Relaxed surfaces of Cu2SbNaS4 (I-4)

Miller indices refer to the conventional cell with roughly a = 5.5 Å, c = 11.3 Å. A slab's termination, or an adsorbate's site, needn't be the most stable one. Unless it was free, the lattice is the bulk crystal's, which may come from another functional.

A (123) slab (10 Cu, 5 Na, 20 S and 5 Sb atoms), relaxed in r2SCAN+rVV10 with the first 15 atoms held:
40
Lattice="6.8721 0 0 -2.1906 12.0724 0 0 0 24.6591" pbc="T T F"
Sb 0.3 10.03 10.559
S 2.466 5.876 10.872
Na 3.736 8.16 11.074
S 5.952 4.319 11.527
Cu 0.3 6.289 11.588
S 2.53 2.512 11.7
Cu 3.736 4.419 12.103
S 6.188 0.377 12.254
Sb 0.3 2.548 12.618
S 0.275 10.466 12.931
Na 3.736 0.678 13.132
S 3.762 8.91 13.585
Cu -1.89 10.88 13.647
S 0.339 7.103 13.759
Cu 1.546 9.009 14.161
S 1.435 6.724 7.116
S 4.91 5.501 7.579
S 1.92 3.115 8.03
Cu -0.422 6.845 8.348
Cu 1.983 8.413 8.291
Sb 2.758 5.256 8.536
Na -0.614 3.535 8.834
S -0.817 11.69 9.256
S 4.757 1.452 9.399
Cu 2.614 1.586 9.577
S 2.508 10.008 9.596
Cu 6.212 0.045 10.023
S -0.703 7.85 10.258
S 3.625 5.068 14.31
Sb 4.976 7.067 14.629
S 0.151 3.179 14.967
Cu 4.787 3.312 15.023
Cu 1.343 1.372 15.618
S 3.517 1.618 15.683
S -2.113 11.66 15.767
Na 1.244 5.693 15.892
S 1.559 9.836 16.314
S 5.337 7.031 16.917
Sb 2.576 11.896 16.921
Na -0.975 9.645 17.143

A (100) slab (8 Cu, 4 Na, 16 S and 4 Sb atoms), relaxed in r2SCAN+rVV10 with the first 12 atoms held:
32
Lattice="5.4871 0 0 0 11.3441 0 0 0 25.5795" pbc="T T F"
Cu 0 0 11.418
Cu 2.744 2.836 11.418
Sb 0 5.672 11.418
Na 2.744 8.508 11.418
S 4.008 1.336 12.602
S 1.559 4.336 12.682
S 1.184 10.008 12.897
S 4.223 7.008 12.977
Sb 2.744 0 14.162
Na 0 2.836 14.162
Cu 2.744 5.672 14.162
Cu 0 8.508 14.162
S 3.611 7.75 7.555
S 2.016 9.191 7.559
Sb 3.116 11.337 8.633
Cu 0.102 8.524 8.664
Na 1.105 3.696 8.907
Cu 3.254 6.204 9.067
S 1.209 6.848 9.761
S 4.032 4.288 9.977
S 4.478 9.946 10.05
S 1.524 1.227 10.086
S 3.752 4.274 15.53
S 1.22 6.899 15.493
S 4.199 9.96 15.603
S 1.534 1.176 15.819
Cu 4.977 0.532 16.512
Na 1.639 9.368 16.673
Cu 2.641 2.851 16.916
Sb 5.114 5.665 16.946
S 4.62 2.078 18.025
S 0.728 3.518 18.02

A (123) slab (20 Cu, 10 Na, 40 S and 10 Sb atoms), relaxed in r2SCAN+rVV10 with the first 30 atoms held:
80
Lattice="12.2696 0 0 2.4539 13.5235 0 0 0 25.1738" pbc="T T F"
S 6.568 3.286 10.872
S 7.795 10.048 10.872
Na 8.589 1.629 11.074
Na 9.816 8.39 11.074
S 4.414 0.134 11.527
S 5.641 6.896 11.527
Cu 7.362 5.343 11.588
Cu 8.589 12.105 11.588
S 3.247 3.824 11.7
S 4.474 10.585 11.7
Cu 4.908 2.296 12.103
Cu 6.135 9.058 12.103
S 0.494 0.606 12.254
S 1.721 7.368 12.254
Sb 3.681 6.011 12.618
Sb 4.908 12.773 12.618
S 11.476 4.622 12.931
S 12.703 11.384 12.931
Na 1.227 2.964 13.132
Na 2.454 9.726 13.132
S 9.322 1.47 13.585
Cu 12.27 6.679 13.647
S 10.549 8.231 13.585
Cu 13.497 13.441 13.647
S 8.155 5.16 13.759
S 9.382 11.921 13.759
Cu 9.816 3.632 14.161
Cu 11.043 10.394 14.161
S 5.401 1.942 14.313
S 6.628 8.703 14.313
S 7.735 4.191 7.18
S 5.596 1.193 7.56
S 7.315 7.856 7.577
S 4.074 4.71 8.121
S 5.207 10.781 8.055
Cu 9.262 3.263 8.339
Cu 8.205 6.039 8.361
Sb 7.485 10.095 8.43
Sb 5.912 3.351 8.532
Cu 7.009 0.07 8.649
S 2.733 8.813 8.571
Na 4.928 7.272 8.733
Na 5.941 13.37 8.802
S 1.854 1.907 9.17
S 13.085 5.633 9.288
S 14.217 12.29 9.304
Cu 2.402 3.969 9.537
Cu 3.587 10.545 9.565
S 10.743 2.504 9.66
S 11.931 9.212 9.708
Cu 0.196 0.796 9.975
Cu 1.436 7.786 10.004
S 9.179 5.988 10.313
S 10.371 12.697 10.319
Sb 11.232 4.726 10.544
Sb 12.405 11.352 10.531
Sb 7.375 0.609 14.676
Sb 8.588 7.28 14.681
S 4.117 5.916 14.998
S 5.382 12.619 14.995
Cu 3.455 1.251 15.123
Cu 4.666 8.069 15.136
Na 6.161 4.233 15.477
Na 7.512 10.977 15.462
S 2.122 2.887 15.738
Cu 2.135 5.096 15.666
S 3.25 9.641 15.741
Cu 3.384 11.821 15.653
S 14.148 13.402 15.835
S 12.87 6.656 15.876
S 10.827 3.521 16.234
S 11.7 10.173 16.359
Cu 8.747 3.053 16.896
S 7.702 1.069 17.013
Sb 12.472 1.908 16.972
Sb 13.532 8.761 16.994
S 8.571 6.731 17.209
Na 12.049 12.638 17.318
S 7.698 4.893 17.594
Na 11.063 5.764 17.637

A (121) slab (10 Cu, 5 Na, 20 S and 5 Sb atoms), relaxed in r2SCAN+rVV10 with the first 14 atoms held:
40
Lattice="6.8721 0 0 -0.3003 10.3611 0 0 0 26.3778" pbc="T T F"
S 4.642 0.546 11.149
Cu 5.627 5.149 11.607
S 3.411 4.588 11.772
Cu 4.381 8.845 12.207
S 2.216 8.181 12.7
Na 3.436 2.179 12.806
S 0.985 1.342 13.206
Sb 2.191 5.875 13.406
S -0.039 4.968 13.547
Cu 0.945 9.571 14.006
S 5.601 9.01 14.171
Cu 0 2.906 14.605
S 4.707 2.242 15.098
Na 5.627 6.602 15.205
S 4.054 9.248 7.729
Na 5.983 3.79 7.815
Sb 4.431 6.926 8.547
Cu 5.928 9.964 8.463
S 3.61 2.801 8.591
S 2.128 6.254 8.681
Cu 3.819 0.687 9.023
S 1.192 0.28 9.335
Cu 2.433 4.25 9.724
S 0.127 3.792 10.307
Na 1.038 8.065 10.273
S 5.353 7.309 10.809
Sb 0.004 1.51 11.019
S 3.217 5.658 15.479
Sb 4.372 10.284 15.792
S 2.162 9.331 16.014
Cu 3.373 3.566 16.386
S 1.108 3.061 16.638
Cu 2.509 7.249 16.978
S 0.273 6.834 17.503
Na 1.245 0.604 17.819
S 5.236 10.036 17.988
Cu 5.188 7.826 18.057
S 4.483 4.387 18.258
Sb 0.209 4.569 18.367
S 3.753 6.332 18.705

A (102) slab (12 Cu, 6 Na, 24 S and 6 Sb atoms), relaxed in r2SCAN+rVV10 with the first 16 atoms held:
48
Lattice="5.4871 0 0 0 15.7836 0 0 0 25.006" pbc="T T F"
S 4.008 0.137 11.354
Cu 2.744 2.038 11.546
Cu 2.744 5.984 11.546
Na 2.744 9.93 11.546
S 4.303 12.037 11.526
Sb 2.744 13.876 11.546
S 4.223 7.767 11.624
S 3.928 3.996 11.68
S 1.264 6.121 13.326
Na 0 0.131 13.518
S 1.559 2.238 13.498
Sb 0 4.077 13.518
Cu 0 8.023 13.518
Cu 0 11.968 13.518
S 1.479 13.752 13.595
S 1.184 9.98 13.652
S 3.664 3.969 7.167
Na 2.739 13.95 7.351
Sb 2.54 1.831 7.456
S 4.4 0.304 7.647
S 4.03 7.74 7.721
S 4.019 11.668 7.763
Cu 2.976 5.796 8.103
Cu 3.16 9.762 8.185
Na 5.232 3.794 9.291
S 1.252 9.945 9.321
Cu 5.358 11.93 9.469
Cu 0.034 0.053 9.614
Sb 0.027 7.874 9.594
S 1.208 13.804 9.649
S 1.472 1.831 9.702
S 1.431 5.92 9.664
S 4.154 8.108 15.346
Sb 2.751 10.078 15.449
S 4.036 12.108 15.393
Cu 2.674 1.983 15.47
S 4.099 3.821 15.5
S 3.923 0.111 15.576
Cu 2.661 14.012 15.552
Na 2.552 6.025 16.044
Cu 0.271 7.999 16.898
Cu 0.228 4.05 17.022
S 1.321 2.162 17.267
S 1.329 14.196 17.374
S 1.566 9.756 17.474
Sb 5.287 0.242 17.64
S 0.365 6.035 17.73
Na 5.422 11.946 17.731

A (213) slab (10 Cu, 5 Na, 20 S and 5 Sb atoms), relaxed in r2SCAN+rVV10 with the first 15 atoms held:
40
Lattice="6.8721 0 0 2.1906 12.0724 0 0 0 24.9912" pbc="T T F"
S 4.642 10.785 10.79
Cu 4.682 2.891 11.012
S 5.666 0.83 11.406
Cu 1.245 4.762 11.527
S 2.516 2.88 11.839
Sb 4.682 6.632 12.042
S 5.902 4.553 12.073
Na 8.118 8.503 12.556
S 2.452 6.194 12.848
Cu 4.682 10.373 13.071
S 5.666 8.312 13.464
Cu 5.927 0.172 13.585
S 2.516 10.362 13.898
Sb 2.491 2.042 14.1
S 5.902 12.035 14.131
Sb 6.909 3.99 7.648
S 1.344 1.98 7.66
S 6.638 11.968 7.744
Na 3.46 5.63 7.971
Cu 3.504 1.882 8.058
S 4.794 3.502 8.833
S 1.182 5.426 9.322
Cu 6.917 7.306 9.561
S 4.693 7.337 9.694
S 8.151 9.116 9.844
Sb 6.863 11.24 9.926
Cu 3.441 9.15 9.965
Na 1.201 1.101 10.191
S 7.007 1.843 14.689
Na 5.696 4.211 14.779
Cu 2.435 5.786 15.153
S 3.271 3.59 15.675
Cu 5.921 7.6 15.687
S 7.281 5.925 15.899
Sb 2.415 9.355 16.113
Cu 0.544 0.436 16.223
S 3.72 7.348 16.288
S 7.032 9.219 16.808
Na 5.907 11.681 16.88
S 3.275 11.013 17.622

A (110) slab (6 Cu, 3 Na, 12 S and 3 Sb atoms), relaxed in r2SCAN+rVV10 with the first 8 atoms held:
24
Lattice="6.8721 0 0 -2.4909 6.4048 0 0 0 24.7854" pbc="T T F"
S 2.166 0.8 11.29
Cu 0 0 11.499
Sb 2.191 3.202 11.499
S 4.42 4.096 11.707
Na 3.436 0 13.439
S 5.888 0.926 13.382
Cu -1.245 3.202 13.439
S 0.97 3.784 13.495
S 4.214 4.336 7.189
Sb 6.71 0.333 7.482
S 2.271 0.925 7.781
Cu 2.557 3.12 8.039
Na 5.537 3.423 9.312
Cu 3.498 0.13 9.524
S 1.231 4.22 9.534
S 5.699 0.74 9.705
S 4.34 3.982 15.205
Sb -0.003 0.01 15.378
Cu 2.123 3.314 15.454
S 2.238 0.927 15.696
Cu 1.156 5.971 16.708
S 0.939 3.91 17.196
S 5.565 0.534 17.278
Na 5.258 3.247 17.652

A (112) slab (8 Cu, 4 Na, 16 S and 4 Sb atoms), relaxed in r2SCAN+rVV10 with the first 16 atoms held:
32
Lattice="6.8721 0 0 0 7.76 0 0 0 25.3535" pbc="T T F"
Cu 2.491 0 10.612
Cu 5.927 1.94 10.612
Sb 2.491 3.88 10.612
Na 5.927 5.82 10.612
S 3.711 1.883 11.194
S 0.325 0.209 11.413
S 0.261 3.671 11.506
S 3.475 5.877 11.539
Sb 0.3 0 13.815
Na 3.736 1.94 13.815
Cu 0.3 3.88 13.815
Cu 3.736 5.82 13.815
S 1.52 5.763 14.397
S 5.007 4.089 14.615
S 1.285 1.997 14.741
S 4.943 7.551 14.709
Sb 4.697 0.017 7.144
Na 1.282 2.021 7.113
S 6.002 5.764 7.879
Cu 1.31 5.988 8.038
Cu 4.794 3.891 8.056
S 2.549 4.108 8.198
S 2.552 0.021 8.319
S 5.801 1.904 8.289
Cu 4.931 0.103 17.033
Cu 1.476 1.968 17.03
Sb 4.9 3.914 17.034
Na 1.371 5.936 17.181
S 2.838 0.353 17.475
S 6.16 1.97 17.718
S 2.687 3.695 17.844
S 5.704 5.889 18.029

A (211) slab (10 Cu, 5 Na, 20 S and 5 Sb atoms), relaxed in r2SCAN+rVV10 with the first 16 atoms held:
40
Lattice="6.8721 0 0 0.3003 10.3611 0 0 0 26.4832" pbc="T T F"
S 1.506 5.785 10.984
S 6.911 2.219 11.35
Na 5.927 6.665 11.278
Sb 4.682 2.969 11.878
S 5.952 9.116 12.207
Cu 3.736 9.635 12.477
S 4.657 5.119 12.971
Cu 2.491 5.939 13.077
S 3.697 1.363 13.382
Na 1.245 2.243 13.677
S 2.53 8.157 13.748
Sb 0.3 8.908 14.276
S 1.271 4.694 14.605
Cu 5.927 5.212 14.876
S 6.847 0.696 15.369
Cu 4.682 1.516 15.476
S 0.686 5.933 7.446
S 6.835 4.156 8.205
Cu 6.533 7.714 8.304
Na 3.636 0.535 8.617
S 6.363 9.83 8.654
S 4.514 6.686 8.85
Cu 4.78 4.493 8.941
Sb 2.193 7.42 9.36
S 3.374 3.026 9.822
Cu 1.143 3.746 10.101
S 2.516 9.592 10.559
Cu 0.356 10.324 10.646
S 5.969 7.307 15.772
Na 3.402 8.078 16.238
S 4.726 3.747 16.302
Sb 2.417 4.395 16.684
S 3.641 0.266 17.068
Cu 1.337 0.686 17.256
Cu 0.311 7.898 17.533
S 1.301 2.831 18.034
S 2.07 6.429 17.974
Na 6.334 4.886 18.233
Sb 5.13 9.37 18.747
S 0.648 9.685 18.811

A (101) slab (12 Cu, 6 Na, 24 S and 6 Sb atoms), relaxed in r2SCAN+rVV10 with the first 20 atoms held:
48
Lattice="6.8721 0 0 -2.4909 10.0617 0 0 0 29.6388" pbc="T T F"
S 0.985 3.943 12.35
S 3.175 8.974 12.35
Cu 4.682 0.954 12.834
Cu 0 5.985 12.834
S 2.516 0.605 13.584
S 4.707 5.636 13.584
Cu 1.245 2.45 14.069
Cu 3.436 7.481 14.069
S 5.902 2.036 14.481
S 1.22 7.067 14.481
Sb 4.682 3.946 15.304
Sb 0 8.977 15.304
S 2.452 3.216 15.86
S 4.642 8.247 15.86
Na 5.927 0.412 16.539
Na 1.245 5.442 16.539
S -1.206 4.897 17.289
S 0.985 9.927 17.289
Cu 2.491 1.908 17.774
Cu 4.682 6.939 17.774
S 3.627 3.314 7.46
Cu 2.211 4.596 8.378
S -0.056 4.619 8.532
S 1.7 9.661 8.48
Cu 6.141 0.418 8.768
Cu 3.766 1.794 8.957
S 3.437 6.265 9.255
S 1.129 1.253 9.428
Cu -1.256 6.216 9.534
Sb 2.146 8.109 10.316
Sb -0.077 3.084 10.374
S 4.594 2.325 11.025
S -0.063 7.358 11.013
Na 3.391 4.685 11.464
Na -1.27 9.66 11.511
S 2.544 6.618 18.417
S 0.363 1.599 18.666
Cu 1.262 8.423 18.985
Cu 5.958 3.518 19.136
S 3.691 3.039 19.42
S -0.963 7.881 19.376
Sb -2.169 9.791 20.236
Sb 2.672 5.096 20.346
S 0.33 4.665 20.689
S 2.422 9.313 20.74
Na 3.548 1.444 21.557
Na 0.125 7.379 21.782
S -1.105 10.055 22.287

A (103) slab (8 Cu, 4 Na, 16 S and 4 Sb atoms), relaxed in r2SCAN+rVV10 with the first 12 atoms held:
32
Lattice="5.4871 0 0 -2.7436 9.9958 0 0 0 26.924" pbc="T T F"
Sb 2.744 4.178 11.302
S -1.479 6.22 11.517
Cu 2.744 8.046 12.08
S -1.559 9.939 12.598
Cu 0 1.919 12.859
S 1.479 3.652 13.287
Na 0 5.787 13.637
S 1.559 7.857 14.033
Sb 0 9.656 14.416
S 4.008 1.702 14.63
Cu 2.744 3.528 15.194
S 3.928 5.421 15.712
Na 3.635 4.611 7.909
S -1.028 7.171 7.872
Sb 2.551 8.666 7.977
S 0.944 0.857 8.128
Cu 0.27 2.481 9.41
S 1.265 4.528 9.39
Cu 0.04 6.59 9.796
Na 2.474 0.227 10.218
S 1.521 8.276 10.201
S 4.187 2.273 10.941
Cu 2.661 7.346 16.002
S -1.417 9.133 16.321
S 1.331 3.177 16.936
Sb -0.036 5.099 17.533
Cu 0.236 8.934 17.821
S 1.364 7.046 17.879
Na 0.319 0.984 18.373
Cu 3.016 2.825 18.384
S 3.119 0.744 18.952
S 4.167 4.47 19.361

A (114) slab (20 Cu, 10 Na, 40 S and 10 Sb atoms), relaxed in r2SCAN+rVV10 with the first 24 atoms held:
80
Lattice="10.3655 0 0 4.5561 14.3916 0 0 0 26.3246" pbc="T T F"
S 6.39 4.61 11.8
S 13.851 11.806 11.8
S 7.487 0.991 12.046
Na 9.938 1.92 11.989
Cu 8.486 5.517 11.989
S 4.582 8.187 12.046
Na 7.033 9.115 11.989
Cu 5.581 12.713 11.989
Sb 3.303 1.333 13.134
Cu 1.851 4.931 13.134
Sb 10.764 8.529 13.134
Cu 9.311 12.127 13.134
S 1.155 0.241 13.234
S 9.997 4.261 13.167
S 8.616 7.437 13.234
S 7.093 11.456 13.167
S 12.398 7.035 14.089
S 9.494 14.231 14.089
Cu 7.033 0.747 14.279
S 3.13 3.417 14.335
Na 5.581 4.345 14.279
Cu 4.129 7.943 14.279
S 10.591 10.613 14.335
Na 13.042 11.541 14.279
Na 4.613 4.09 7.685
S 1.839 4.408 7.89
Sb 9.64 3.858 8.214
Sb 6.105 10.771 8.345
Cu 7.577 0.949 8.544
S 6.918 2.932 8.59
S 12.894 13.374 8.606
S 5.47 6.521 8.673
S 3.986 9.825 8.705
Na 11.778 6.887 9.086
Cu 4.548 14.215 9.219
Cu 7.585 7.036 9.28
Na 8.553 14.132 9.287
S 7.907 9.276 9.417
S 10.773 1.99 9.465
Cu 2.304 3.281 9.809
S 9.333 5.748 9.818
S 6.23 12.828 9.775
Cu 9.667 10.251 10.276
Cu 6.271 2.488 10.722
S 3.962 1.966 10.841
Cu 3.333 9.72 10.841
Sb 4.789 6.109 10.875
S 11.456 9.023 10.882
S 9.88 12.359 10.9
Sb 12.151 13.234 10.904
S 2.555 5.209 11.02
S 5.654 6.694 15.439
Sb 6.351 10.952 15.377
S 13.179 13.871 15.429
Cu 0.445 0.172 15.467
Sb 9.476 3.678 15.455
Cu 7.87 7.361 15.458
S 4.202 9.873 15.491
S 7.238 2.672 15.628
Cu 9.822 10.125 16.374
S 9.376 5.897 16.52
S 11.028 2.196 16.55
Cu 2.812 3.086 16.578
S 7.77 9.405 16.62
S 6.265 12.931 16.626
Na 8.811 13.747 16.688
Na 11.649 7.516 16.774
S 2.6 5.249 17.349
Cu 6.016 3.208 17.394
S 4.346 1.863 17.516
Sb 4.637 6.362 17.617
Cu 3.283 10.044 17.628
Cu 7.765 5.378 17.761
S 10.698 12.041 17.761
Sb 12.711 13.658 17.871
S 11.416 10.081 17.953
Na 6.106 10.558 18.712
S 4.248 8.337 18.83
S 14.081 11.974 18.765
S 6.079 4.894 18.917

A (101) slab (24 Cu, 12 Na, 48 S and 12 Sb atoms), relaxed in r2SCAN+rVV10 with the first 40 atoms held:
96
Lattice="10.3655 0 0 3.3029 13.3415 0 0 0 30.1232" pbc="T T F"
S 6.775 1.903 12.35
S 2.418 5.239 12.35
S 8.426 8.574 12.35
S 4.069 11.909 12.35
Cu 4.556 1.438 12.834
Cu 10.565 4.774 12.834
Cu 6.208 8.109 12.834
Cu 12.216 11.444 12.834
S 10.382 2.588 13.584
S 6.025 5.923 13.584
S 12.034 9.258 13.584
S 7.677 12.594 13.584
Cu 8.287 1.798 14.069
Cu 3.93 5.133 14.069
Cu 9.938 8.469 14.069
Cu 5.581 11.804 14.069
S 3.799 2.883 14.481
S 9.808 6.218 14.481
S 5.451 9.553 14.481
S 11.459 12.889 14.481
Sb 1.651 2.157 15.304
Sb 7.66 5.493 15.304
Sb 3.303 8.828 15.304
Sb 9.311 12.163 15.304
S 7.833 3.153 15.86
S 3.476 6.488 15.86
S 9.484 9.824 15.86
S 5.127 13.159 15.86
Na 5.382 2.517 16.539
Na 11.39 5.852 16.539
Na 7.033 9.188 16.539
Na 13.042 12.523 16.539
S 5.323 0.006 17.289
S 0.966 3.341 17.289
S 6.974 6.677 17.289
S 2.617 10.012 17.289
Cu 9.112 2.876 17.774
Cu 4.755 6.212 17.774
Cu 10.764 9.547 17.774
Cu 6.407 12.883 17.774
S 3.471 7.731 7.849
S 7.824 4.603 7.864
S 3.176 9.765 8.068
S 7.35 6.588 8.162
S 5.817 1.078 8.605
Cu 6.212 3.263 8.573
S 1.251 4.399 8.577
Cu 1.749 6.568 8.589
Cu 5.272 7.034 9.076
S 9.432 1.588 9.311
Cu 9.446 3.842 9.333
S 6.654 11.567 9.283
S 4.84 4.809 9.417
S 10.89 8.179 9.512
Cu 11.899 10.248 9.47
Cu 3.946 0.283 9.594
Sb 4.614 10.703 10.246
Sb 7.469 0.752 10.308
Sb 2.822 4.003 10.335
Sb 8.819 7.282 10.356
S 5.121 8.406 10.888
S 10.977 11.685 10.87
S 3.097 1.716 11.051
S 9.116 5.047 11.173
Na 2.503 7.785 11.439
Na 8.337 11.086 11.368
Na 0.557 1.051 11.453
Na 6.533 4.412 11.464
S 6.194 10.687 18.448
S 8.973 0.683 18.491
S 4.477 4.046 18.507
S 10.487 7.388 18.5
Cu 2.438 3.131 19.046
Cu 10.156 13.202 19.023
Cu 8.425 6.622 19.071
Cu 4.103 9.987 19.059
S 9.96 10.935 19.438
S 2.396 0.892 19.469
S 8.361 4.342 19.497
S 3.986 7.676 19.454
Sb 6.177 3.537 20.142
Sb 1.806 6.833 20.128
Sb 7.711 10.584 20.316
Sb 0.155 0.415 20.36
S 1.5 4.418 20.72
S 7.61 8.114 20.71
S 6.435 1.266 20.794
S 3.67 11.415 20.828
Na 11.661 10.469 21.418
Na 4.013 0.352 21.469
Cu 3.455 4.383 21.545
Cu 9.554 7.908 21.539
Na 9.507 3.144 21.586
Na 5.302 7.238 21.767
S 5.459 4.538 22.242
S 11.567 7.847 22.235
